Relaxed structures: Fm-3m VN(100) on P63/mmc YSF(10-10)

8 cells of VN(100) on 1 of YSF(10-10), with [001] along [1-210]; the film is strained by +1.9% and −1.8% in the plane and +0.2% along its normal. The learned potential PET-MAD placed the film on the substrate, for up to three pairs of terminations. DFT then relaxed up to 6 Å on each side of the interface, with the rest of the substrate held and the rest of the film rigid, and the same atoms of each slab alone.

The interface (24 F, 48 N, 24 S, 48 V and 24 Y atoms), relaxed in r2SCAN+rVV10:
168
Lattice="4.0266 0 0 0 16.708 0 0 0 48" pbc="T T F"
F 2.008 4.375 7.207
S 0.001 1.467 7.763
Y 4.019 4.144 8.117
S 0.004 6.968 8.067
Y 2.014 0.692 9.286
Y 2.016 8.198 9.266
F 2.014 12.564 9.316
F 2.017 3.252 9.467
S 0.004 15.524 10.192
F 0.003 4.552 10.281
S 0 9.873 10.292
Y 4.026 12.713 10.449
Y 2.012 4.185 11.571
S 2.015 6.934 11.61
F 2.017 13.079 11.662
S 2.013 1.499 11.838
F 4.025 4.122 12.643
Y 0.002 8.441 12.683
F 0.002 12.199 12.657
Y 0.001 16.642 12.696
F 2.013 4.177 13.878
S 2.013 9.796 13.878
Y 2.013 12.531 13.878
S 2.013 15.266 13.878
S 0 1.442 15.041
Y 0 4.177 15.041
S 0 6.912 15.041
F 0 12.531 15.041
Y 2.013 0 16.203
F 2.013 4.177 16.203
Y 2.013 8.354 16.203
F 2.013 12.531 16.203
F 0 4.177 17.366
S 0 9.796 17.366
Y 0 12.531 17.366
S 0 15.266 17.366
S 2.013 1.442 18.528
Y 2.013 4.177 18.528
S 2.013 6.912 18.528
F 2.013 12.531 18.528
Y 0 0 19.69
F 0 4.177 19.69
Y 0 8.354 19.69
F 0 12.531 19.69
F 2.013 4.177 20.853
S 2.013 9.796 20.853
Y 2.013 12.531 20.853
S 2.013 15.266 20.853
S 0 1.442 22.015
Y 0 4.177 22.015
S 0 6.912 22.015
F 0 12.531 22.015
Y 2.013 0.077 23.214
F 2.012 3.827 23.224
Y 2.013 8.312 23.18
F 2.008 12.378 23.203
F 0.005 4.66 24.228
S 0 9.812 24.173
Y 4.022 12.575 24.31
S 4.026 15.327 24.338
Y 2.018 4.268 25.446
F 2.009 13.016 25.485
S 2.013 1.502 25.592
S 2.014 7.031 25.64
F 0 11.856 26.393
F 0.004 4.135 26.56
Y 0 8.704 26.585
Y 4.026 16.642 26.683
Y 2.011 12.541 27.697
S 2.012 15.306 27.783
S 2.014 9.855 27.862
F 4.025 13.006 28.44
N 0.001 6.324 30.249
N 2.013 12.739 30.212
N 2.015 0.325 30.321
N 0.002 2.311 30.252
N 2.014 4.313 30.253
N 0 14.986 30.331
N 2.016 8.294 30.359
V 2.015 10.257 30.449
N 0.001 10.463 30.359
V 2.014 15.05 30.439
V 4.025 13.009 30.486
V 0.003 0.359 30.593
V 2.014 2.369 30.566
V 0.001 4.297 30.562
V 2.012 6.261 30.575
V 0.002 8.302 30.578
V 2.017 12.786 32.198
V 0.002 10.501 32.29
V 4.025 14.582 32.297
V 2.011 0.186 32.43
V 0.003 2.117 32.4
V 2.014 4.423 32.394
V 0.005 6.323 32.421
V 2.015 8.698 32.378
N 2.015 10.706 32.437
N 0.002 12.586 32.444
N 4.026 0.072 32.481
N 2.016 2.286 32.47
N 0 4.261 32.464
N 2.016 6.468 32.477
N 0.003 8.428 32.461
N 2.012 14.814 32.451
N 2.019 0.228 34.489
N 0.006 2.183 34.474
N 2.011 4.411 34.47
N 4.022 6.36 34.482
V 0.013 8.403 34.541
N 2.021 8.584 34.464
N 0.005 10.546 34.483
N 2.012 12.752 34.451
N 4.025 14.71 34.456
V 0.01 0.027 34.571
V 2.022 2.4 34.593
V 4.021 4.215 34.588
V 2.004 6.568 34.598
V 2.021 10.755 34.585
V 4.022 12.579 34.553
V 2.007 14.903 34.557
N 0.001 0.119 36.528
V 2.015 0.119 36.528
V 0.001 2.208 36.528
N 2.015 2.208 36.528
N 0.001 4.296 36.528
V 2.015 4.296 36.528
V 0.001 6.385 36.528
N 2.015 6.385 36.528
N 0.001 8.473 36.528
V 2.015 8.473 36.528
V 0.001 10.562 36.528
N 2.015 10.562 36.528
N 0.001 12.65 36.528
V 2.015 12.65 36.528
V 0.001 14.739 36.528
N 2.015 14.739 36.528
N 2.017 0.119 38.562
N 0.004 2.208 38.562
N 2.017 4.296 38.562
N 0.004 6.385 38.562
N 2.017 8.473 38.562
N 0.004 10.562 38.562
N 2.017 12.65 38.562
N 0.004 14.739 38.562
V 0.003 0.119 38.673
V 2.016 2.208 38.673
V 0.003 4.296 38.673
V 2.016 6.385 38.673
V 0.003 8.473 38.673
V 2.016 10.562 38.673
V 0.003 12.65 38.673
V 2.016 14.739 38.673
V 2.014 0.116 40.475
V 0.001 2.205 40.475
V 2.014 4.293 40.475
V 0.001 6.382 40.475
V 2.014 8.47 40.475
V 0.001 10.559 40.475
V 2.014 12.647 40.475
V 0.001 14.736 40.475
N 0.004 0.12 40.723
N 2.018 2.208 40.723
N 0.004 4.297 40.723
N 2.018 6.385 40.723
N 0.004 8.474 40.723
N 2.018 10.562 40.723
N 0.004 12.651 40.723
N 2.018 14.739 40.723

The strained slab of Fm-3m VN(100) alone (48 N and 48 V atoms), relaxed in r2SCAN+rVV10:
96
Lattice="4.0266 0 0 0 16.708 0 0 0 24" pbc="T T F"
N 2.009 0.136 6.773
N 4.022 2.267 6.781
N 2.009 4.312 6.775
N 4.023 6.443 6.78
N 2.009 8.487 6.773
N 4.023 10.62 6.783
N 2.009 12.667 6.777
N 4.023 14.8 6.779
V 4.022 0.238 7.047
V 2.009 2.168 7.043
V 4.023 4.415 7.047
V 2.01 6.346 7.043
V 4.022 8.588 7.047
V 2.009 10.517 7.044
V 4.023 12.773 7.047
V 2.01 14.703 7.043
V 2.009 0.284 8.86
V 4.022 2.093 8.86
V 2.012 4.461 8.861
V 4.019 6.27 8.859
V 2.008 8.64 8.86
V 4.022 10.447 8.861
V 2.013 12.815 8.861
V 4.019 14.623 8.859
N 4.022 0.052 8.955
N 2.009 2.326 8.961
N 4.025 4.23 8.956
N 2.007 6.503 8.961
N 4.022 8.407 8.955
N 2.009 10.681 8.962
N 4.025 12.583 8.956
N 2.007 14.857 8.961
V 4.022 0.044 11.045
N 2.008 0.232 10.958
N 4.021 2.185 10.961
V 4.024 4.22 11.045
N 2.01 4.409 10.958
N 4.023 6.362 10.961
V 4.022 8.398 11.044
N 2.008 8.586 10.958
N 4.021 10.539 10.961
V 4.025 12.574 11.045
N 2.011 12.764 10.959
N 4.023 14.716 10.961
V 2.008 2.395 11.067
V 2.01 6.572 11.066
V 2.007 10.749 11.067
V 2.01 14.926 11.066
V 2.008 0.121 13.013
N 4.022 0.121 13.013
N 2.008 2.209 13.013
V 4.022 2.209 13.013
V 2.008 4.298 13.013
N 4.022 4.298 13.013
N 2.008 6.386 13.013
V 4.022 6.386 13.013
V 2.008 8.475 13.013
N 4.022 8.475 13.013
N 2.008 10.563 13.013
V 4.022 10.563 13.013
V 2.008 12.652 13.013
N 4.022 12.652 13.013
N 2.008 14.741 13.013
V 4.022 14.741 13.013
N 2.011 0.121 15.047
N 4.024 2.21 15.047
N 2.011 4.298 15.047
N 4.024 6.387 15.047
N 2.011 8.475 15.047
N 4.024 10.564 15.047
N 2.011 12.652 15.047
N 4.024 14.741 15.047
V 4.023 0.121 15.158
V 2.01 2.209 15.158
V 4.023 4.298 15.158
V 2.01 6.386 15.158
V 4.023 8.475 15.158
V 2.01 10.563 15.158
V 4.023 12.652 15.158
V 2.01 14.74 15.158
V 2.008 0.118 16.96
V 4.021 2.207 16.96
V 2.008 4.295 16.96
V 4.021 6.384 16.96
V 2.008 8.472 16.96
V 4.021 10.561 16.96
V 2.008 12.649 16.96
V 4.021 14.738 16.96
N 4.024 0.122 17.208
N 2.011 2.21 17.208
N 4.024 4.299 17.208
N 2.011 6.387 17.208
N 4.024 8.476 17.208
N 2.011 10.564 17.208
N 4.024 12.653 17.208
N 2.011 14.741 17.208
